Relaxed structures from a DFT study of the etch step CHF3(g) → CHF (on 3 Ti) + 2 F (each on 3 Ti) (CHF3 breaking its C-F bond) on bare Ti(0001)

They can include metastable forms and reference structures, such as a clean host or a free molecule. Learned potentials proposed many of the starting structures, and made any amorphous part.

A slab (CF3HTi64, net moment 0.6 μB), relaxed in r2SCAN+rVV10 with the first 32 atoms held:
69
Lattice="11.7103 0 0 -5.8552 10.1414 0 0 0 25" pbc="T T F"
Ti 0 1.69 6
Ti 2.928 1.69 6
Ti 5.855 1.69 6
Ti 8.783 1.69 6
Ti -1.464 4.226 6
Ti 1.464 4.226 6
Ti 4.391 4.226 6
Ti 7.319 4.226 6
Ti -2.928 6.761 6
Ti 0 6.761 6
Ti 2.928 6.761 6
Ti 5.855 6.761 6
Ti -4.391 9.296 6
Ti -1.464 9.296 6
Ti 1.464 9.296 6
Ti 4.391 9.296 6
Ti 1.464 0.845 8.313
Ti 4.391 0.845 8.313
Ti 7.319 0.845 8.313
Ti 10.246 0.845 8.313
Ti 0 3.381 8.313
Ti 2.928 3.381 8.313
Ti 5.855 3.381 8.313
Ti 8.783 3.381 8.313
Ti -1.464 5.916 8.313
Ti 1.464 5.916 8.313
Ti 4.391 5.916 8.313
Ti 7.319 5.916 8.313
Ti -2.928 8.451 8.313
Ti 0 8.451 8.313
Ti 2.928 8.451 8.313
Ti 5.855 8.451 8.313
Ti 4.362 9.279 10.748
Ti 0.047 1.665 10.79
Ti 2.89 1.667 10.794
Ti 5.848 1.702 10.766
Ti 8.781 1.71 10.763
Ti -1.476 4.208 10.767
Ti 4.4 4.216 10.766
Ti 7.324 4.228 10.784
Ti 1.463 4.253 10.759
Ti -2.947 6.761 10.766
Ti 0.004 6.761 10.775
Ti 2.925 6.763 10.778
Ti 5.871 6.751 10.764
Ti -4.388 9.349 10.786
Ti -1.439 9.281 10.757
Ti 1.466 9.293 10.777
Ti 4.393 0.838 12.947
Ti 10.245 0.84 12.927
Ti 0.001 3.379 12.947
Ti 2.924 3.383 12.946
Ti -2.926 8.454 12.943
Ti 5.852 8.455 12.924
Ti 7.319 0.846 12.96
Ti 5.859 3.383 12.98
Ti 8.78 3.381 12.99
Ti -1.468 5.913 12.955
Ti 1.465 5.921 12.985
Ti 4.392 5.915 12.962
Ti 7.318 5.916 12.992
Ti 0.006 8.447 12.984
Ti 2.924 8.449 12.987
Ti 1.464 0.841 13.111
F 1.522 0.826 15.633
H 5.631 10.007 15.928
C 0.545 0.394 16.498
F 0.061 1.468 17.11
F -4.721 9.749 17.39

A slab (CF3HTi64, net moment 0.6 μB), relaxed in r2SCAN+rVV10 with the first 32 atoms held:
69
Lattice="11.7103 0 0 -5.8552 10.1414 0 0 0 25" pbc="T T F"
Ti 0 1.69 6
Ti 2.928 1.69 6
Ti 5.855 1.69 6
Ti 8.783 1.69 6
Ti -1.464 4.226 6
Ti 1.464 4.226 6
Ti 4.391 4.226 6
Ti 7.319 4.226 6
Ti -2.928 6.761 6
Ti 0 6.761 6
Ti 2.928 6.761 6
Ti 5.855 6.761 6
Ti -4.391 9.296 6
Ti -1.464 9.296 6
Ti 1.464 9.296 6
Ti 4.391 9.296 6
Ti 1.464 0.845 8.313
Ti 4.391 0.845 8.313
Ti 7.319 0.845 8.313
Ti 10.246 0.845 8.313
Ti 0 3.381 8.313
Ti 2.928 3.381 8.313
Ti 5.855 3.381 8.313
Ti 8.783 3.381 8.313
Ti -1.464 5.916 8.313
Ti 1.464 5.916 8.313
Ti 4.391 5.916 8.313
Ti 7.319 5.916 8.313
Ti -2.928 8.451 8.313
Ti 0 8.451 8.313
Ti 2.928 8.451 8.313
Ti 5.855 8.451 8.313
Ti 0.042 1.669 10.795
Ti 2.885 1.663 10.785
Ti 5.85 1.708 10.765
Ti 8.787 1.702 10.765
Ti -1.475 4.212 10.765
Ti 4.407 4.216 10.761
Ti 7.318 4.224 10.784
Ti 1.456 4.258 10.756
Ti -2.943 6.759 10.765
Ti 0.007 6.764 10.777
Ti 2.923 6.756 10.778
Ti 5.867 6.759 10.765
Ti -4.391 9.342 10.792
Ti -1.44 9.278 10.756
Ti 1.46 9.296 10.775
Ti 4.368 9.282 10.754
Ti 4.391 0.842 12.935
Ti 10.245 0.841 12.943
Ti 0.004 3.383 12.949
Ti 2.924 3.384 12.924
Ti -2.925 8.455 12.945
Ti 5.85 8.454 12.944
Ti 7.316 0.85 12.96
Ti 5.853 3.381 12.988
Ti 8.78 3.38 12.984
Ti -1.464 5.914 12.954
Ti 1.463 5.92 12.99
Ti 4.393 5.912 12.961
Ti 7.317 5.915 12.983
Ti 0.005 8.449 12.986
Ti 2.921 8.446 12.979
Ti 1.465 0.845 13.108
F 1.435 0.811 15.647
H 2.947 2.092 16.004
C 2.102 1.63 16.522
F 1.233 2.536 16.956
F 2.495 0.876 17.54

A slab (CF3HTi64, net moment 0.6 μB), relaxed in r2SCAN+rVV10 with the first 32 atoms held:
69
Lattice="11.7103 0 0 -5.8552 10.1414 0 0 0 25" pbc="T T F"
Ti 0 1.69 6
Ti 2.928 1.69 6
Ti 5.855 1.69 6
Ti 8.783 1.69 6
Ti -1.464 4.226 6
Ti 1.464 4.226 6
Ti 4.391 4.226 6
Ti 7.319 4.226 6
Ti -2.928 6.761 6
Ti 0 6.761 6
Ti 2.928 6.761 6
Ti 5.855 6.761 6
Ti -4.391 9.296 6
Ti -1.464 9.296 6
Ti 1.464 9.296 6
Ti 4.391 9.296 6
Ti 1.464 0.845 8.313
Ti 4.391 0.845 8.313
Ti 7.319 0.845 8.313
Ti 10.246 0.845 8.313
Ti 0 3.381 8.313
Ti 2.928 3.381 8.313
Ti 5.855 3.381 8.313
Ti 8.783 3.381 8.313
Ti -1.464 5.916 8.313
Ti 1.464 5.916 8.313
Ti 4.391 5.916 8.313
Ti 7.319 5.916 8.313
Ti -2.928 8.451 8.313
Ti 0 8.451 8.313
Ti 2.928 8.451 8.313
Ti 5.855 8.451 8.313
Ti 0.002 1.74 10.79
Ti 2.948 1.674 10.759
Ti 5.855 1.688 10.778
Ti 8.756 1.675 10.751
Ti -1.421 4.202 10.789
Ti 1.425 4.204 10.792
Ti 4.387 4.237 10.766
Ti 7.319 4.242 10.765
Ti -2.936 6.746 10.765
Ti -0.001 6.787 10.758
Ti 2.934 6.751 10.766
Ti 5.858 6.763 10.783
Ti -4.411 9.294 10.769
Ti -1.46 9.299 10.774
Ti 1.463 9.299 10.778
Ti 4.406 9.285 10.764
Ti 1.462 0.846 12.949
Ti 10.241 0.845 12.929
Ti 2.928 3.374 12.944
Ti 8.782 3.374 12.933
Ti -1.461 5.916 12.946
Ti 1.458 5.918 12.945
Ti 4.397 0.843 12.983
Ti 7.315 0.844 12.986
Ti 5.856 3.382 12.963
Ti 4.393 5.918 12.981
Ti 7.316 5.917 12.987
Ti -2.931 8.448 12.956
Ti 5.851 8.448 12.992
Ti 0 8.456 12.982
Ti 2.929 8.451 12.963
Ti 0.001 3.381 13.105
F 0.054 3.424 15.637
H 10.084 2.385 16.031
C -0.696 2.687 16.519
F 0.034 1.638 16.88
F -0.916 3.455 17.579
